Relaxed point defects in BN (F-43m)

Each is one defect in a periodic cell, named by the atoms that it adds and removes. Nearby atoms may have rearranged, and its site needn't be the most stable one. Unless it was free, the lattice is the bulk crystal's, which may come from another functional.

One interstitial H atom (B64HN64, charge -1), loosely relaxed in r2SCAN:
129
Lattice="-7.2195 0 7.2195 0 7.2195 7.2195 -7.2195 7.2195 0" pbc="T T T"
B -5.442 5.441 0.015
B -7.095 7.091 0.125
H -6.348 6.345 0.875
B -7.203 5.441 1.776
B -5.443 7.205 1.776
N -2.711 2.708 2.703
N -4.516 4.514 2.702
N -8.124 8.122 2.702
N -6.32 6.32 2.757
B -1.806 1.803 3.605
B -3.614 3.613 3.606
B -5.421 5.418 3.618
B -7.221 7.219 3.617
N -4.515 2.709 4.508
N -6.32 4.51 4.513
N -2.71 4.513 4.508
N -8.128 6.317 4.513
N -4.513 6.319 4.512
N -9.929 8.123 4.508
N -6.32 8.127 4.512
N -8.125 9.926 4.508
B -3.614 1.804 5.414
B -5.421 3.61 5.412
B -1.806 3.612 5.413
B -7.224 5.413 5.412
B -3.612 5.42 5.411
B -9.028 7.217 5.411
B -5.416 7.223 5.412
B -7.22 9.026 5.412
N -6.319 2.714 6.31
N -8.125 4.512 6.313
N -4.515 4.514 6.313
N -9.926 6.318 6.309
N -6.32 6.318 6.313
N -2.717 6.317 6.31
N -11.734 8.124 6.312
N -8.125 8.122 6.312
N -4.515 8.122 6.313
N -9.929 9.928 6.312
N -6.319 9.924 6.309
N -8.126 11.732 6.312
B -5.419 1.824 7.221
B -7.223 3.608 7.216
B -3.612 3.609 7.221
B -9.028 5.414 7.215
B -5.417 5.414 7.217
B -1.826 5.418 7.221
B -10.822 7.22 7.219
B -7.223 7.221 7.217
B -3.61 7.221 7.216
B -9.028 9.026 7.22
B -5.416 9.026 7.215
B -7.222 10.819 7.218
N -8.128 2.714 8.118
N -9.925 4.51 8.117
N -6.319 4.513 8.119
N -11.681 6.321 8.117
N -8.125 6.318 8.117
N -4.515 6.316 8.118
N -9.925 8.126 8.118
N -6.319 8.122 8.118
N -2.716 8.126 8.118
N -13.521 8.208 8.134
N -11.727 9.935 8.119
N -8.129 9.923 8.118
N -4.513 9.923 8.117
N -9.938 11.726 8.117
N -6.322 11.678 8.115
N -8.208 13.517 8.136
B -7.218 1.823 9.02
B -9.028 3.609 9.018
B -5.415 3.61 9.025
B -10.822 5.419 9.019
B -7.222 5.416 9.023
B -3.612 5.412 9.025
B -9.027 7.223 9.024
B -5.416 7.219 9.023
B -1.825 7.216 9.02
B -10.833 9.024 9.027
B -7.224 9.026 9.023
B -3.612 9.025 9.018
B -9.027 10.832 9.027
B -5.422 10.82 9.019
N -8.125 4.514 9.922
N -9.925 6.319 9.925
N -6.319 6.317 9.923
N -11.727 8.124 9.929
N -8.124 8.123 9.924
N -4.516 8.123 9.922
N -13.539 9.935 9.93
N -9.929 9.927 9.925
N -6.321 9.923 9.926
N -11.734 11.732 9.923
N -8.127 11.726 9.929
N -9.938 13.537 9.929
B -7.219 3.61 10.827
B -9.028 5.419 10.828
B -5.415 5.413 10.828
B -10.831 7.225 10.828
B -7.224 7.221 10.83
B -3.611 7.217 10.827
B -12.632 9.024 10.825
B -9.028 9.026 10.832
B -5.421 9.026 10.828
B -10.83 10.828 10.829
B -7.228 10.831 10.827
B -9.026 12.63 10.825
N -8.128 6.317 11.722
N -9.929 8.122 11.729
N -6.32 8.126 11.721
N -11.733 9.927 11.728
N -8.124 9.927 11.727
N -13.54 11.725 11.72
N -9.929 11.731 11.729
N -11.728 13.538 11.719
B -7.219 5.418 12.615
B -9.014 7.23 12.646
B -5.42 7.217 12.615
B -10.828 9.026 12.632
B -7.232 9.011 12.646
B -12.632 10.833 12.633
B -9.027 10.825 12.631
B -10.834 12.63 12.633
N -13.521 13.52 13.45
N -8.129 8.127 13.527
N -9.929 9.927 13.534
N -11.729 11.727 13.531
B -9.013 9.011 14.426
B -10.832 10.83 14.432

One interstitial H atom (B140HN140, charge +1), loosely relaxed in r2SCAN:
281
Lattice="0 -10.8292 -7.2195 10.8292 7.2195 0 7.2195 0 10.8292" pbc="T T T"
N 2.739 -8.086 -6.31
N 9.914 -4.536 -6.33
N 0.994 -9.787 -6.224
B 3.624 -9.016 -5.41
B 1.816 -7.195 -5.404
B 5.418 -7.214 -5.413
B 7.219 -5.411 -5.415
B 9.017 -3.598 -5.414
B 10.834 -1.734 -5.339
N 2.709 -9.922 -4.51
N 0.909 -8.086 -4.478
N 4.517 -8.118 -4.508
N 2.713 -6.305 -4.506
N 6.321 -6.312 -4.513
N 4.514 -4.506 -4.509
N 8.128 -4.505 -4.516
N 6.317 -2.704 -4.51
N 9.934 -2.697 -4.512
B 1.811 -9.016 -3.595
B 3.615 -7.214 -3.605
B 7.222 -7.217 -3.61
B 1.806 -5.408 -3.603
B 5.417 -5.411 -3.608
B 9.026 -5.412 -3.611
B 3.61 -3.605 -3.606
B 7.218 -3.605 -3.607
B 10.83 -3.606 -3.607
B 5.412 -1.801 -3.607
B 9.018 -1.798 -3.601
B 10.827 0.02 -3.589
N 2.713 -8.119 -2.702
N 6.32 -8.12 -2.707
N 4.516 -6.314 -2.704
N 8.125 -6.313 -2.71
N 2.707 -4.508 -2.702
N 6.319 -4.51 -2.706
N 9.929 -4.509 -2.711
N 4.51 -2.703 -2.704
N 8.121 -2.704 -2.705
N 11.732 -2.705 -2.708
N 6.314 -0.899 -2.706
N 9.924 -0.898 -2.701
N 8.118 0.904 -2.707
N 11.732 0.911 -2.697
B 3.613 -9.024 -1.802
B 5.419 -7.218 -1.803
B 3.612 -5.413 -1.801
B 7.222 -5.412 -1.805
B 10.829 -5.413 -1.807
B 1.806 -3.613 -1.801
B 5.415 -3.607 -1.803
B 9.025 -3.607 -1.804
B 12.632 -3.609 -1.805
B 3.609 -1.802 -1.802
B 7.216 -1.801 -1.802
B 10.828 -1.802 -1.801
B 5.413 0.001 -1.803
B 9.019 0.002 -1.801
B 12.637 0.003 -1.798
B 7.214 1.803 -1.807
B 10.827 1.806 -1.8
N 4.517 -8.123 -0.899
N 8.124 -8.121 -0.903
N 2.71 -6.317 -0.898
N 6.32 -6.316 -0.901
N 9.928 -6.315 -0.905
N 4.514 -4.512 -0.9
N 8.123 -4.51 -0.903
N 11.73 -4.512 -0.906
N 2.706 -2.707 -0.898
N 6.316 -2.706 -0.901
N 9.926 -2.705 -0.903
N 13.536 -2.708 -0.904
N 0.892 -0.927 -0.916
N 4.508 -0.9 -0.899
N 8.119 -0.901 -0.9
N 11.732 -0.901 -0.901
N 6.313 0.903 -0.902
N 9.924 0.902 -0.901
N 8.116 2.703 -0.905
N 11.731 2.706 -0.9
N 9.916 4.497 -0.913
B 5.417 -9.026 -0.003
B 3.613 -7.22 0.003
B 7.224 -7.218 -0.002
B 5.418 -5.415 0.003
B 9.026 -5.411 -0.003
B 12.63 -5.416 -0.006
B 3.613 -3.614 0.004
B 7.22 -3.608 0.001
B 10.828 -3.608 -0.002
B 14.43 -3.615 -0.009
B 1.808 -1.824 0.008
B 5.415 -1.804 0.002
B 9.023 -1.804 0.001
B 12.634 -1.805 0.001
B 3.612 0.004 0.001
B 7.217 0 0.001
B 10.828 0 0.002
B 5.416 1.807 -0.001
B 9.021 1.801 0
B 12.636 1.802 0.004
B 7.212 3.603 -0.004
B 10.826 3.598 -0.001
B 8.986 5.373 -0.018
N 6.322 -8.127 0.908
N 4.517 -6.321 0.906
N 8.123 -6.315 0.902
N 11.73 -6.316 0.899
N 2.709 -4.514 0.905
N 6.318 -4.512 0.904
N 9.927 -4.509 0.9
N 13.531 -4.515 0.897
N 4.511 -2.706 0.904
N 8.122 -2.706 0.903
N 11.731 -2.707 0.901
N 15.335 -2.711 0.896
N 2.698 -0.899 0.9
N 6.315 -0.902 0.904
N 9.926 -0.902 0.902
N 13.54 -0.905 0.905
N 4.512 0.905 0.903
N 8.12 0.902 0.903
N 11.732 0.902 0.904
N 6.315 2.709 0.902
N 9.925 2.705 0.901
N 8.115 4.505 0.9
N 11.731 4.506 0.901
B 7.233 -9.024 1.788
B 5.419 -7.22 1.809
B 9.03 -7.21 1.798
B 3.613 -5.418 1.807
B 7.221 -5.412 1.805
B 10.83 -5.409 1.8
B 5.416 -3.61 1.807
B 9.025 -3.608 1.804
B 12.631 -3.609 1.802
B 16.204 -3.636 1.765
B 3.612 -1.808 1.808
B 7.22 -1.805 1.806
B 10.829 -1.804 1.804
B 14.436 -1.807 1.806
B 1.822 -0.016 1.822
B 5.416 0.001 1.805
B 9.024 0 1.806
B 12.634 -0.002 1.806
B 7.219 1.804 1.805
B 10.83 1.801 1.806
B 9.025 3.604 1.805
B 12.637 3.601 1.808
B 10.836 5.395 1.807
N 6.304 -9.956 2.694
N 8.129 -8.119 2.712
N 6.321 -6.318 2.711
N 9.93 -6.31 2.705
N 4.513 -4.514 2.708
N 8.123 -4.511 2.707
N 11.732 -4.509 2.705
N 15.329 -4.525 2.697
N 6.316 -2.707 2.707
N 9.927 -2.706 2.707
N 13.536 -2.708 2.707
N 4.511 -0.901 2.706
N 8.121 -0.902 2.707
N 11.732 -0.902 2.708
N 15.348 -0.909 2.711
N 6.317 0.903 2.708
N 9.927 0.903 2.708
N 13.538 0.899 2.708
N 8.122 2.709 2.705
N 11.733 2.705 2.708
N 9.929 4.513 2.705
N 13.535 4.511 2.706
N 11.728 6.32 2.697
B 9.095 -8.956 3.614
B 7.224 -7.209 3.614
B 10.847 -7.198 3.607
B 5.415 -5.414 3.61
B 9.027 -5.408 3.609
B 12.635 -5.409 3.607
B 7.22 -3.609 3.609
B 10.829 -3.606 3.609
B 14.43 -3.612 3.607
B 5.414 -1.806 3.609
B 9.025 -1.804 3.609
B 12.631 -1.803 3.61
B 16.227 -1.804 3.623
B 3.614 -0.001 3.613
B 7.22 0 3.609
B 10.829 0.001 3.61
B 14.437 0 3.612
B 5.419 1.806 3.612
B 9.025 1.806 3.609
B 12.635 1.802 3.611
B 10.831 3.606 3.61
B 14.439 3.608 3.609
B 12.635 5.411 3.61
H 7.479 -9.841 3.899
N 8.124 -6.312 4.516
N 11.74 -6.306 4.512
N 6.317 -4.513 4.511
N 9.928 -4.509 4.513
N 13.538 -4.509 4.512
N 4.511 -2.71 4.51
N 8.122 -2.707 4.511
N 11.731 -2.705 4.513
N 15.34 -2.708 4.512
N 6.316 -0.903 4.51
N 9.927 -0.901 4.512
N 13.536 -0.903 4.513
N 17.151 -0.9 4.521
N 4.513 0.903 4.512
N 8.123 0.903 4.512
N 11.731 0.902 4.513
N 15.34 0.902 4.512
N 9.927 2.708 4.511
N 13.536 2.706 4.51
N 11.731 4.514 4.509
N 13.533 6.318 4.509
B 7.218 -5.41 5.417
B 10.835 -5.405 5.417
B 5.412 -3.613 5.411
B 9.024 -3.607 5.414
B 12.633 -3.604 5.416
B 7.218 -1.806 5.41
B 10.828 -1.803 5.415
B 14.433 -1.8 5.419
B 5.414 -0.002 5.411
B 9.025 0.001 5.412
B 12.632 0.002 5.416
B 16.236 0.009 5.42
B 7.222 1.806 5.412
B 10.83 1.806 5.413
B 14.436 1.805 5.414
B 9.026 3.612 5.412
B 12.634 3.609 5.411
B 14.436 5.411 5.408
N 8.122 -4.511 6.318
N 6.314 -2.711 6.312
N 9.925 -2.705 6.32
N 8.12 -0.903 6.316
N 11.729 -0.901 6.318
N 15.34 -0.9 6.319
N 6.318 0.901 6.316
N 9.926 0.903 6.316
N 13.534 0.903 6.317
N 17.143 0.907 6.32
N 11.731 2.709 6.314
N 15.337 2.706 6.314
N 13.533 4.512 6.312
N 15.336 6.314 6.31
B 7.215 -3.616 7.212
B 9.024 -1.803 7.217
B 7.217 -0.004 7.209
B 10.829 0.003 7.218
B 14.435 0.003 7.222
B 9.029 1.809 7.213
B 12.632 1.806 7.216
B 16.238 1.806 7.218
B 10.831 3.612 7.215
B 14.433 3.607 7.213
B 16.233 5.404 7.204
N 8.12 -2.715 8.115
N 6.307 -0.915 8.109
N 9.922 -0.897 8.128
N 8.122 0.901 8.121
N 11.73 0.904 8.122
N 9.927 2.71 8.12
N 13.533 2.706 8.118
N 17.143 2.704 8.119
N 15.334 4.507 8.115
B 7.202 -1.846 8.985
B 9.026 0.012 9.016
B 10.835 1.811 9.018
B 12.633 3.61 9.018
B 16.232 3.596 9.014
B 14.424 5.405 9.013
N 9.925 0.912 9.934
N 11.734 2.711 9.924
N 13.533 4.51 9.923
B 17.861 6.967 10.638
